Relaxed point defects in ZnP2 (P41212)

Each is one defect in a periodic cell, named by the atoms that it adds and removes. Nearby atoms may have rearranged, and its site needn't be the most stable one. Unless it was free, the lattice is the bulk crystal's, which may come from another functional.

One interstitial P atom (P65Zn32, charge +1), loosely relaxed in r2SCAN+rVV10:
97
Lattice="10.0821 0 0 0 10.0821 0 0 0 18.3737" pbc="T T T"
Zn 0.834 3.027 0.831
P 9.087 6.899 0.847
Zn 5.828 3.229 0.885
Zn 5.785 8.249 0.918
Zn 0.803 8.48 0.901
P 4.182 1.509 1.065
P 9.111 1.527 1.105
P 4.092 6.589 1.071
P 0.576 5.585 1.465
P 2.623 2.413 2.264
P 7.527 2.411 2.301
P 5.034 4.977 2.254
P 2.518 7.484 2.289
P 7.581 7.496 2.287
P 4.991 9.974 2.32
P 10.021 10.064 2.37
P 0.176 4.196 2.975
P 3.545 4.026 3.484
P 3.413 9.114 3.528
P 8.459 9.101 3.52
Zn 1.753 0.73 3.698
Zn 6.748 0.665 3.694
P 8.246 3.951 3.701
Zn 6.758 5.775 3.65
Zn 1.943 5.724 3.829
Zn 4.32 8.338 5.535
Zn 9.356 8.341 5.536
Zn 4.356 3.271 5.553
P 0.946 1.611 5.704
P 6.023 1.579 5.722
Zn 9.281 3.232 5.675
P 0.947 6.642 5.708
P 6.002 6.651 5.673
P 0.072 0.022 6.892
P 5.099 0.018 6.898
P 2.585 2.478 6.913
P 0.055 5.061 6.904
P 5.119 5.077 6.874
P 2.583 7.507 6.917
P 7.623 7.508 6.904
P 7.586 2.418 7.033
P 3.49 0.913 8.116
P 3.503 5.948 8.107
P 8.528 5.956 8.118
P 8.536 0.846 8.16
Zn 1.821 4.262 8.271
Zn 6.839 4.277 8.291
Zn 1.818 9.303 8.269
Zn 6.839 9.267 8.275
Zn 4.251 1.828 10.128
Zn 9.3 1.823 10.135
Zn 4.247 6.867 10.128
Zn 9.291 6.872 10.129
P 0.899 3.509 10.275
P 5.929 3.515 10.284
P 5.932 8.541 10.284
P 0.899 8.55 10.272
P 0.036 0.086 11.5
P 5.073 0.089 11.5
P 2.464 2.604 11.469
P 7.505 2.608 11.462
P 0.03 5.13 11.499
P 5.064 5.131 11.505
P 2.463 7.647 11.466
P 7.503 7.642 11.471
P 1.604 0.978 12.689
P 6.646 0.986 12.686
P 1.599 6.027 12.692
P 6.638 6.021 12.692
Zn 3.283 4.348 12.842
Zn 8.326 4.346 12.84
Zn 3.289 9.388 12.84
Zn 8.33 9.391 12.834
Zn 0.689 1.743 14.685
Zn 5.745 1.746 14.695
Zn 0.697 6.801 14.699
Zn 5.705 6.797 14.675
P 4.069 3.44 14.841
P 9.096 3.427 14.845
P 9.101 8.498 14.848
P 4.039 8.48 14.854
P 2.454 2.545 16.041
P 4.951 5.012 16.043
P 10.004 4.99 16.033
P 7.448 7.632 16.02
P 4.96 10.042 16.037
P 7.481 2.568 16.081
P 2.43 7.616 16.094
P 9.984 10.065 16.056
P 1.55 4.107 17.246
P 1.562 9.23 17.247
P 6.578 4.143 17.264
Zn 8.231 5.847 17.308
P 6.556 9.161 17.275
Zn 3.253 0.805 17.412
Zn 8.228 0.773 17.433
Zn 3.216 5.819 17.426

One interstitial P atom (P65Zn32, charge +3), loosely relaxed in r2SCAN+rVV10:
97
Lattice="10.0821 0 0 0 10.0821 0 0 0 18.3737" pbc="T T T"
Zn 5.902 2.992 0.785
Zn 0.719 3.2 0.818
Zn 0.697 8.268 0.842
Zn 5.837 8.207 0.886
P 4.129 1.401 0.972
P 4.086 6.541 1.021
P 9.145 6.547 1.04
P 9.155 1.498 1.057
P 2.513 2.302 2.12
P 2.539 7.536 2.171
P 7.623 2.419 2.28
P 10.052 4.923 2.25
P 7.614 7.459 2.271
P 5.018 9.942 2.271
P 10.027 9.97 2.291
P 5.045 5.107 2.41
P 3.947 3.392 3.287
P 8.534 4.009 3.5
P 3.444 9.067 3.466
P 8.469 9.083 3.499
Zn 1.727 0.631 3.646
Zn 6.79 0.676 3.634
Zn 1.454 6.021 3.62
Zn 7.025 5.761 3.771
P 3.709 5.344 4.21
Zn 9.432 3.285 5.529
Zn 4.361 8.327 5.5
P 1.012 1.602 5.647
Zn 9.335 8.389 5.558
P 6.124 1.554 5.694
Zn 4.46 3.204 5.656
P 0.924 6.718 5.749
P 6.081 6.675 5.702
P 0.119 0.049 6.869
P 5.151 0.021 6.869
P 2.616 2.468 6.892
P 7.707 2.458 6.915
P 0.097 5.081 6.881
P 5.18 5.118 6.931
P 2.623 7.533 6.899
P 7.658 7.519 6.968
P 3.537 0.913 8.092
P 8.594 0.899 8.119
P 3.507 5.941 8.081
P 8.565 5.925 8.124
Zn 1.826 4.242 8.264
Zn 6.94 4.204 8.31
Zn 1.846 9.319 8.265
Zn 6.886 9.318 8.296
Zn 4.261 1.806 10.131
Zn 9.314 1.816 10.133
Zn 4.269 6.856 10.134
Zn 9.31 6.859 10.135
P 0.91 8.535 10.247
P 0.91 3.489 10.263
P 5.935 3.484 10.268
P 5.944 8.537 10.265
P 2.47 7.623 11.444
P 7.509 7.621 11.449
P 0.038 0.061 11.481
P 5.079 0.069 11.495
P 2.471 2.577 11.458
P 7.513 2.589 11.452
P 0.044 5.106 11.487
P 5.078 5.107 11.481
P 1.602 0.956 12.678
P 6.655 0.966 12.676
P 1.609 6.007 12.677
P 6.65 6.002 12.67
Zn 3.289 4.33 12.817
Zn 8.335 4.328 12.829
Zn 3.289 9.368 12.825
Zn 8.331 9.367 12.818
Zn 0.661 1.721 14.671
Zn 5.731 1.724 14.68
Zn 0.68 6.759 14.677
Zn 5.726 6.756 14.671
P 4.046 3.403 14.819
P 9.064 3.405 14.849
P 4.039 8.428 14.824
P 9.082 8.445 14.83
P 2.42 2.536 16.031
P 4.927 4.977 16.012
P 9.974 4.975 16.024
P 7.466 7.575 16.049
P 4.955 9.995 15.999
P 9.958 10.016 16.029
P 7.452 2.544 16.09
P 2.419 7.58 16.061
P 1.517 4.1 17.227
P 6.552 9.133 17.249
P 1.511 9.159 17.238
Zn 3.193 0.733 17.313
P 6.543 4.148 17.253
Zn 8.224 0.743 17.414
Zn 3.18 5.772 17.356
Zn 8.247 5.809 17.391

One interstitial P atom (P65Zn32, charge -1), loosely relaxed in r2SCAN+rVV10:
97
Lattice="10.0821 0 0 0 10.0821 0 0 0 18.3737" pbc="T T T"
Zn 0.729 3.108 0.862
Zn 5.8 3.235 0.882
P 9.101 6.807 0.898
Zn 5.805 8.249 0.939
Zn 0.757 8.414 0.924
P 4.149 1.545 1.038
P 9.088 1.546 1.118
P 4.074 6.621 1.079
P 0.56 5.405 1.446
P 2.573 2.443 2.226
P 7.478 2.398 2.287
P 5.018 5 2.252
P 2.501 7.519 2.316
P 7.606 7.495 2.299
P 5.016 10.026 2.284
P 10.017 10.078 2.367
P 0.156 4.152 3.218
P 3.504 4.056 3.458
P 8.467 9.123 3.535
P 3.44 9.156 3.486
Zn 6.768 5.771 3.642
Zn 6.754 0.672 3.681
Zn 1.762 0.755 3.677
P 8.211 3.931 3.709
Zn 1.857 5.751 3.764
Zn 4.341 3.29 5.505
Zn 9.381 8.343 5.533
Zn 4.311 8.366 5.504
P 0.945 1.615 5.714
P 6.022 1.598 5.713
Zn 9.302 3.27 5.676
P 0.976 6.66 5.732
P 6 6.668 5.663
P 0.079 0.032 6.91
P 5.1 0.039 6.892
P 2.59 2.493 6.909
P 0.071 5.097 6.932
P 5.114 5.091 6.854
P 2.599 7.543 6.933
P 7.624 7.52 6.9
P 7.59 2.429 7.028
P 3.495 0.936 8.117
P 3.517 5.966 8.106
P 8.519 5.969 8.123
P 8.527 0.858 8.162
Zn 1.836 4.281 8.268
Zn 6.832 4.288 8.264
Zn 1.834 9.323 8.274
Zn 6.835 9.275 8.259
Zn 4.26 1.831 10.127
Zn 9.3 1.826 10.131
Zn 4.258 6.872 10.121
Zn 9.29 6.873 10.126
P 0.905 3.512 10.269
P 5.94 3.519 10.273
P 0.908 8.545 10.266
P 5.94 8.548 10.279
P 0.035 0.078 11.489
P 5.08 0.089 11.505
P 2.464 2.6 11.464
P 7.51 2.615 11.462
P 0.034 5.131 11.5
P 5.076 5.137 11.492
P 2.471 7.647 11.469
P 7.505 7.645 11.473
P 1.601 0.968 12.679
P 6.661 0.982 12.682
P 1.603 6.027 12.696
P 6.64 6.022 12.695
Zn 3.293 4.35 12.825
Zn 8.339 9.384 12.842
Zn 8.332 4.344 12.854
Zn 3.296 9.384 12.857
Zn 0.679 1.719 14.676
Zn 5.774 1.73 14.698
Zn 0.698 6.782 14.72
Zn 5.708 6.782 14.691
P 4.119 3.424 14.786
P 9.102 3.417 14.847
P 9.107 8.485 14.847
P 4.04 8.463 14.865
P 2.487 2.523 15.944
P 4.945 4.995 16.04
P 10.028 4.966 16.045
P 7.463 7.606 16.021
P 4.973 10.028 16.037
P 7.491 2.555 16.089
P 2.427 7.604 16.113
P 9.989 10.05 16.061
P 1.573 4.009 17.21
P 6.578 4.135 17.257
P 6.571 9.138 17.269
P 1.556 9.215 17.271
Zn 3.243 0.812 17.388
Zn 8.245 5.831 17.359
Zn 8.238 0.76 17.458
Zn 3.184 5.77 17.457

One interstitial P atom (P65Zn32, charge +2, atomic moments summing to 0.6 μB), loosely relaxed in r2SCAN+rVV10:
97
Lattice="10.0821 0 0 0 10.0821 0 0 0 18.3737" pbc="T T T"
Zn 5.883 2.994 0.795
Zn 0.724 3.209 0.83
Zn 0.692 8.286 0.826
Zn 5.83 8.2 0.891
P 4.123 1.381 0.959
P 4.059 6.559 1.021
P 9.148 6.553 1.042
P 9.15 1.51 1.055
P 2.523 2.306 2.112
P 2.513 7.568 2.153
P 7.614 2.424 2.28
P 10.054 4.932 2.254
P 7.613 7.46 2.272
P 5.018 9.939 2.275
P 10.02 9.98 2.286
P 5.017 5.11 2.411
P 4.002 3.317 3.291
P 8.531 4.015 3.497
P 3.44 9.066 3.465
P 8.466 9.089 3.497
Zn 1.732 0.638 3.633
Zn 6.784 0.684 3.643
Zn 1.484 6.026 3.605
Zn 6.99 5.752 3.752
P 3.671 5.266 4.17
Zn 9.42 3.277 5.53
Zn 4.364 8.304 5.498
P 1.013 1.598 5.643
Zn 9.334 8.387 5.554
P 6.12 1.552 5.709
Zn 4.479 3.23 5.721
P 6.073 6.638 5.714
P 0.922 6.717 5.731
P 0.121 0.046 6.867
P 5.154 0.004 6.871
P 2.613 2.46 6.898
P 7.703 2.456 6.933
P 0.098 5.08 6.862
P 2.622 7.516 6.893
P 5.208 5.097 6.986
P 7.657 7.512 6.956
P 3.539 0.9 8.092
P 8.599 0.893 8.124
P 3.511 5.947 8.101
P 8.587 5.938 8.12
Zn 6.959 4.229 8.328
Zn 1.829 4.252 8.25
Zn 1.849 9.302 8.255
Zn 6.89 9.308 8.291
Zn 4.272 1.809 10.121
Zn 9.318 1.818 10.134
Zn 4.266 6.86 10.131
Zn 9.321 6.862 10.132
P 0.913 3.497 10.255
P 5.957 3.483 10.276
P 0.919 8.539 10.253
P 5.948 8.538 10.269
P 2.477 2.585 11.445
P 7.517 7.623 11.447
P 0.047 0.067 11.486
P 5.083 0.072 11.495
P 7.523 2.582 11.465
P 0.043 5.108 11.49
P 5.086 5.109 11.482
P 2.475 7.629 11.454
P 1.608 0.972 12.676
P 6.657 0.962 12.684
P 1.611 6.007 12.677
P 6.652 6.007 12.673
Zn 3.295 4.331 12.812
Zn 8.333 4.332 12.831
Zn 3.29 9.377 12.823
Zn 8.334 9.364 12.813
Zn 0.66 1.729 14.667
Zn 5.73 1.725 14.682
Zn 0.674 6.761 14.673
Zn 5.725 6.756 14.674
P 4.044 3.405 14.821
P 4.041 8.431 14.82
P 9.073 8.444 14.824
P 9.062 3.413 14.851
P 2.417 2.539 16.034
P 4.922 4.979 16.017
P 9.972 4.98 16.027
P 2.413 7.585 16.05
P 4.952 9.997 15.997
P 9.95 10.026 16.009
P 7.447 2.551 16.09
P 7.463 7.575 16.055
P 1.516 4.104 17.231
P 1.494 9.162 17.219
Zn 3.187 0.722 17.309
P 6.538 4.147 17.262
P 6.55 9.134 17.252
Zn 8.224 0.747 17.411
Zn 3.175 5.787 17.362
Zn 8.243 5.81 17.399

Zn in place of one P atom (P63Zn33, charge -1), relaxed in r2SCAN+rVV10:
96
Lattice="10.0821 0 0 0 10.0821 0 0 0 18.3737" pbc="T T T"
Zn 5.869 3.214 0.933
Zn 0.725 8.291 0.902
Zn 5.792 8.258 0.926
Zn 0.925 3.221 0.979
P 9.133 6.681 1.035
P 4.179 1.513 1.082
P 9.222 1.619 1.115
P 4.101 6.576 1.064
P 2.635 2.418 2.29
Zn 9.891 4.933 2.295
P 5.035 4.976 2.268
P 2.525 7.464 2.265
P 7.554 7.525 2.251
P 5.011 9.978 2.314
P 10.044 10.037 2.296
P 7.598 2.473 2.359
P 3.555 3.999 3.497
P 3.421 9.088 3.497
P 8.46 9.113 3.477
Zn 1.873 5.606 3.601
Zn 1.747 0.702 3.659
Zn 6.788 0.689 3.663
P 8.284 4.032 3.704
Zn 6.759 5.782 3.654
Zn 4.389 3.267 5.544
Zn 4.331 8.335 5.51
Zn 9.388 8.315 5.472
Zn 9.33 3.244 5.573
P 0.965 6.571 5.603
P 0.97 1.597 5.682
P 6.047 1.578 5.712
P 6.005 6.657 5.679
P 0.084 0.01 6.865
P 5.125 0.012 6.886
P 2.604 2.46 6.903
P 0.079 5.048 6.865
P 5.133 5.081 6.876
P 2.573 7.482 6.853
P 7.651 7.506 6.882
P 7.641 2.422 6.986
P 3.502 0.89 8.104
P 8.559 0.85 8.142
P 3.498 5.95 8.082
P 8.559 5.952 8.092
Zn 1.827 4.255 8.241
Zn 1.822 9.271 8.231
Zn 6.873 4.266 8.254
Zn 6.869 9.261 8.251
Zn 4.262 1.823 10.111
Zn 9.31 1.822 10.126
Zn 4.252 6.866 10.104
Zn 9.303 6.87 10.111
P 0.914 3.512 10.265
P 5.95 3.516 10.265
P 5.949 8.543 10.269
P 0.914 8.55 10.268
P 0.048 0.086 11.502
P 5.084 0.086 11.495
P 2.476 2.605 11.463
P 7.516 2.61 11.46
P 0.039 5.13 11.495
P 5.075 5.13 11.493
P 2.477 7.645 11.465
P 7.515 7.642 11.465
P 1.614 0.985 12.696
P 6.652 0.987 12.686
P 1.605 6.028 12.694
P 6.645 6.022 12.691
Zn 8.339 9.385 12.849
Zn 3.295 4.345 12.85
Zn 8.34 4.342 12.855
Zn 3.3 9.385 12.851
Zn 0.699 1.747 14.713
Zn 5.746 1.75 14.704
Zn 0.696 6.791 14.717
Zn 5.733 6.795 14.7
P 4.068 3.439 14.854
P 9.105 3.44 14.867
P 4.057 8.484 14.862
P 9.105 8.496 14.863
P 2.444 2.58 16.082
P 7.482 2.572 16.091
P 4.96 5.009 16.052
P 9.99 5.01 16.067
P 2.435 7.624 16.09
P 7.463 7.635 16.06
P 4.96 10.056 16.051
P 9.988 10.065 16.074
P 1.533 4.14 17.29
P 6.586 4.148 17.279
P 1.543 9.199 17.283
P 6.571 9.186 17.289
Zn 3.228 0.801 17.441
Zn 3.21 5.823 17.427
Zn 8.257 5.883 17.43
Zn 8.268 0.812 17.496

P in place of one Zn atom (P65Zn31, charge +3), relaxed in r2SCAN+rVV10:
96
Lattice="10.0821 0 0 0 10.0821 0 0 0 18.3737" pbc="T T T"
Zn 5.79 3.23 0.88
Zn 0.814 8.236 0.9
Zn 5.84 8.284 0.936
P 4.091 1.556 1.032
P 0.821 3.216 0.99
P 9.196 6.566 1.011
P 9.204 1.537 1.086
P 4.167 6.594 1.115
P 7.608 2.463 2.225
P 2.55 2.445 2.338
P 5.026 4.948 2.308
P 10.076 4.909 2.286
P 2.579 7.49 2.281
P 7.663 7.455 2.268
P 0.009 9.973 2.306
P 4.97 10.045 2.304
P 8.526 3.983 3.512
P 3.435 4.097 3.503
P 3.435 9.112 3.515
P 8.502 9.104 3.498
Zn 1.719 0.644 3.75
Zn 6.79 0.698 3.661
Zn 6.831 5.724 3.678
Zn 1.785 5.785 3.697
Zn 4.356 8.334 5.53
Zn 4.343 3.277 5.558
Zn 9.399 3.28 5.58
Zn 9.379 8.358 5.557
P 0.979 1.608 5.712
P 6.038 1.611 5.67
P 6.036 6.646 5.664
P 0.959 6.656 5.677
P 0.084 0.038 6.9
P 5.14 0.034 6.859
P 2.606 2.469 6.919
P 7.642 2.477 6.915
P 0.084 5.081 6.878
P 5.126 5.083 6.86
P 2.603 7.514 6.886
P 7.637 7.516 6.905
P 3.53 0.903 8.097
P 8.546 0.913 8.115
P 3.513 5.957 8.09
P 8.553 5.958 8.102
Zn 1.832 4.269 8.261
Zn 6.866 4.27 8.263
Zn 1.84 9.299 8.264
Zn 6.866 9.304 8.262
Zn 4.272 1.827 10.118
Zn 9.306 1.827 10.13
Zn 4.258 6.86 10.129
Zn 9.308 6.87 10.121
P 0.911 3.507 10.263
P 5.953 3.512 10.276
P 0.918 8.545 10.275
P 5.942 8.547 10.269
P 0.045 0.082 11.497
P 5.075 0.081 11.498
P 2.481 2.604 11.455
P 7.513 2.595 11.473
P 0.036 5.12 11.488
P 5.078 5.118 11.512
P 2.471 7.632 11.481
P 7.513 7.643 11.459
P 1.62 0.985 12.679
P 6.639 0.978 12.696
P 1.599 6.004 12.693
P 6.651 6.028 12.693
Zn 3.286 4.337 12.847
Zn 8.334 4.353 12.82
Zn 3.294 9.381 12.844
Zn 8.332 9.384 12.826
Zn 0.682 1.734 14.665
Zn 5.699 1.736 14.693
Zn 0.703 6.79 14.693
Zn 5.731 6.79 14.692
P 9.092 3.424 14.848
P 3.996 3.433 14.899
P 9.076 8.449 14.853
P 4.057 8.477 14.871
P 10.004 10.018 16.017
P 2.383 2.533 16.126
P 7.457 2.572 16.056
P 4.935 5 16.059
P 9.948 4.967 16.097
P 2.437 7.596 16.088
P 7.46 7.617 16.101
P 4.944 10.045 16.078
P 6.555 4.126 17.266
P 1.535 4.189 17.282
P 1.513 9.154 17.272
P 6.589 9.196 17.305
Zn 3.178 0.732 17.428
Zn 8.288 0.804 17.353
Zn 8.187 5.823 17.422
Zn 3.289 5.898 17.466

P in place of one Zn atom (P65Zn31, charge -1), relaxed in r2SCAN+rVV10:
96
Lattice="10.0821 0 0 0 10.0821 0 0 0 18.3737" pbc="T T T"
P 0.97 2.161 0.623
Zn 5.837 3.193 0.943
Zn 0.753 8.221 0.927
Zn 5.807 8.258 0.933
P 4.138 1.508 1.078
P 4.138 6.564 1.065
P 9.142 6.56 1.109
P 9.196 1.334 1.257
P 10.054 4.917 2.211
P 2.557 7.444 2.248
P 2.433 2.223 2.251
P 7.617 2.423 2.328
P 4.939 4.913 2.303
P 7.531 7.418 2.29
P 4.985 9.988 2.317
P 9.975 9.811 2.471
P 3.304 4.021 3.411
P 8.522 4.074 3.482
P 3.428 9.044 3.495
Zn 1.653 5.731 3.608
P 8.347 8.962 3.616
Zn 1.698 0.558 3.742
Zn 6.768 0.664 3.676
Zn 6.757 5.67 3.652
Zn 4.269 3.295 5.448
Zn 9.374 3.297 5.505
Zn 4.345 8.324 5.517
Zn 9.349 8.287 5.592
P 0.963 1.589 5.697
P 5.991 1.618 5.662
P 0.972 6.635 5.676
P 6.025 6.633 5.674
P 5.097 5.063 6.84
P 0.056 0.03 6.894
P 5.111 0.046 6.862
P 2.584 2.473 6.907
P 7.623 2.477 6.886
P 0.076 5.072 6.882
P 2.596 7.516 6.9
P 7.614 7.486 6.957
P 3.506 0.921 8.106
P 8.527 0.927 8.108
P 8.538 5.926 8.133
P 3.512 5.957 8.097
Zn 6.843 4.251 8.234
Zn 1.826 9.309 8.247
Zn 6.849 9.32 8.247
Zn 1.827 4.271 8.251
Zn 4.263 1.851 10.12
Zn 9.308 1.851 10.116
Zn 4.278 6.895 10.103
Zn 9.311 6.885 10.124
P 0.921 3.534 10.275
P 5.953 3.535 10.267
P 0.92 8.577 10.27
P 5.962 8.586 10.273
P 0.057 0.12 11.502
P 5.095 0.126 11.499
P 2.485 2.635 11.477
P 7.525 2.64 11.461
P 0.055 5.154 11.506
P 5.098 5.167 11.489
P 2.496 7.678 11.457
P 7.534 7.687 11.466
P 1.613 1.022 12.714
P 6.659 1.027 12.698
P 1.623 6.064 12.692
P 6.667 6.064 12.686
Zn 3.311 9.43 12.846
Zn 3.321 4.385 12.851
Zn 8.347 4.368 12.865
Zn 8.348 9.436 12.854
Zn 5.795 1.79 14.737
Zn 0.693 6.868 14.679
Zn 5.782 6.859 14.701
Zn 0.749 1.812 14.76
P 4.126 3.484 14.841
P 9.13 3.487 14.881
P 4.098 8.555 14.854
P 9.11 8.564 14.876
P 5.038 5.05 16.024
P 10.027 5.098 16.024
P 2.466 7.664 16.044
P 4.966 0.036 16.074
P 10.029 0.02 16.101
P 7.539 2.597 16.136
P 2.473 2.728 16.092
P 7.504 7.671 16.1
P 1.593 4.325 17.247
P 6.598 4.162 17.305
P 1.561 9.182 17.302
P 6.572 9.22 17.306
Zn 3.153 0.864 17.428
Zn 3.29 5.902 17.354
Zn 8.285 5.863 17.435
Zn 8.294 0.802 17.499

One interstitial Zn atom (P128Zn65, charge +2), relaxed in r2SCAN+rVV10:
193
Lattice="10.0821 10.0821 0 -10.0821 10.0821 0 0 0 18.3737" pbc="T T T"
Zn 0.509 18.201 0.79
Zn 0.762 3.234 0.93
Zn 0.773 8.25 0.928
Zn -4.213 8.253 0.947
Zn 5.793 8.257 0.932
Zn -4.21 13.328 0.929
Zn 0.781 13.263 0.929
Zn 5.803 13.298 0.933
P -0.928 1.553 1.061
P -5.917 6.577 1.06
P -0.909 6.566 1.088
P 4.121 6.562 1.079
Zn -7.711 9.74 1.084
P -0.909 11.59 1.083
P 4.129 11.615 1.093
P -1.034 16.546 1.1
P -5.995 11.56 1.159
P -7.49 7.523 2.226
P -0.043 4.956 2.329
P -2.459 7.469 2.301
P 2.565 7.475 2.277
P -0.027 9.988 2.322
P 5.004 9.996 2.322
P -7.549 12.541 2.329
P -2.477 12.481 2.283
P 2.565 12.518 2.289
P 7.601 12.515 2.284
P -5.101 15.018 2.309
P -0.065 14.995 2.319
P 4.998 15.052 2.325
P -2.52 17.548 2.304
P -0.043 20.094 2.271
P -5.036 9.974 2.396
P -1.61 4.045 3.515
P 3.434 4.064 3.542
P -1.581 9.083 3.526
P 3.439 9.086 3.512
P 8.509 9.056 3.507
P -1.624 14.103 3.525
P 3.417 14.16 3.507
P -6.624 9.088 3.589
Zn -3.285 5.732 3.681
Zn 1.734 5.761 3.675
Zn -8.351 10.796 3.733
Zn -3.239 10.773 3.731
Zn 1.76 10.771 3.678
Zn 6.807 10.761 3.667
Zn -3.314 15.781 3.688
Zn 1.692 15.806 3.675
Zn -0.709 3.311 5.541
Zn -0.673 8.34 5.55
Zn 4.353 8.334 5.528
Zn -0.684 13.367 5.542
Zn 4.356 13.385 5.522
Zn -5.707 8.322 5.611
Zn -5.717 13.382 5.554
Zn -0.679 18.421 5.551
P 0.973 1.625 5.714
P -4.034 6.647 5.694
P 6.03 6.647 5.685
P 1.001 6.657 5.694
P -4.036 11.704 5.705
P 1 11.692 5.684
P 6.043 11.693 5.67
P 1.002 16.75 5.69
P -2.438 2.482 6.918
P -4.946 5.081 6.88
P 0.095 5.087 6.878
P -7.47 7.518 6.938
P -2.418 7.521 6.92
P 2.618 7.524 6.922
P -9.997 10.126 6.894
P -4.936 10.137 6.897
P 0.1 10.131 6.885
P 5.136 10.127 6.863
P -7.466 12.564 6.918
P -2.418 12.567 6.934
P 2.62 12.565 6.905
P -4.947 15.17 6.891
P 0.097 15.169 6.866
P -2.432 17.604 6.906
P -1.518 5.955 8.112
P 3.517 5.957 8.116
P -6.564 11 8.112
P -1.516 10.994 8.117
P 3.527 11.002 8.099
P 8.548 11.001 8.113
P -1.517 16.043 8.097
P 3.522 16.027 8.115
Zn -3.207 4.276 8.267
Zn 1.832 4.279 8.263
Zn -8.249 9.318 8.274
Zn -3.194 9.306 8.273
Zn 1.84 9.319 8.265
Zn 6.868 9.317 8.255
Zn 1.836 14.349 8.256
Zn -3.203 14.362 8.269
Zn -0.771 1.839 10.126
Zn -5.803 6.873 10.126
Zn -0.763 6.877 10.125
Zn 4.273 6.879 10.128
Zn -5.805 11.919 10.125
Zn -0.76 11.917 10.127
Zn 4.277 11.917 10.119
Zn -0.765 16.957 10.117
P 0.911 3.52 10.273
P -4.124 8.555 10.277
P 0.917 8.562 10.276
P 5.955 8.561 10.27
P -4.124 13.602 10.277
P 0.917 13.602 10.272
P 5.957 13.601 10.278
P 0.914 18.641 10.28
P 0.043 0.093 11.504
P -2.56 2.615 11.469
P 2.48 2.616 11.458
P -4.995 5.134 11.509
P 0.044 5.135 11.506
P 5.09 5.136 11.506
P -7.599 7.654 11.466
P -2.556 7.655 11.467
P 2.481 7.658 11.468
P 7.522 7.653 11.457
P -4.995 10.175 11.501
P 0.048 10.177 11.509
P 5.086 10.176 11.502
P -2.556 12.697 11.465
P 2.485 12.699 11.462
P 0.044 15.217 11.499
P -3.426 6.04 12.695
P 1.612 6.039 12.694
P -8.469 11.081 12.687
P -3.425 11.077 12.687
P 1.616 11.085 12.695
P 6.651 11.079 12.695
P -3.426 16.123 12.695
P 1.611 16.119 12.69
Zn -1.746 4.36 12.846
Zn 3.29 4.359 12.833
Zn -6.788 9.402 12.835
Zn -1.742 9.397 12.849
Zn 3.295 9.402 12.847
Zn 8.329 9.396 12.833
Zn -1.745 14.441 12.845
Zn 3.295 14.438 12.849
Zn 0.677 1.77 14.675
Zn -4.335 6.78 14.708
Zn 0.687 6.797 14.699
Zn 5.724 6.801 14.695
Zn -4.347 11.842 14.684
Zn 0.693 11.835 14.702
Zn 5.719 11.828 14.699
Zn 0.672 16.86 14.694
P -6.028 8.472 14.85
P -6.037 13.518 14.847
P -1.002 3.445 14.866
P -0.997 8.475 14.865
P 4.042 8.48 14.862
P -0.993 13.516 14.857
P 4.039 13.513 14.865
P -1.011 18.553 14.86
P 4.938 5.002 16.042
P -5.097 10.025 16.038
P -0.083 10.041 16.048
P 9.944 10.072 16.022
P 2.403 2.597 16.067
P -0.095 5.007 16.059
P -2.607 7.604 16.101
P 2.424 7.609 16.088
P 7.459 7.609 16.1
P 4.943 10.042 16.058
P -2.609 12.633 16.078
P 2.428 12.646 16.1
P 7.455 12.656 16.083
P -0.095 15.079 16.06
P 4.949 15.079 16.052
P 2.451 17.658 16.067
P -8.615 9.122 17.207
P -3.521 4.132 17.291
P 1.521 4.147 17.295
P -3.499 9.172 17.3
P 1.525 9.171 17.289
P 6.555 9.173 17.295
Zn -6.83 10.916 17.304
P -3.538 14.19 17.258
P 1.52 14.208 17.296
Zn -1.835 5.81 17.448
Zn 3.205 5.83 17.43
Zn -1.814 10.855 17.429
Zn 3.207 10.855 17.447
Zn 8.208 10.876 17.433
Zn -1.866 15.871 17.4
Zn 3.214 15.873 17.437
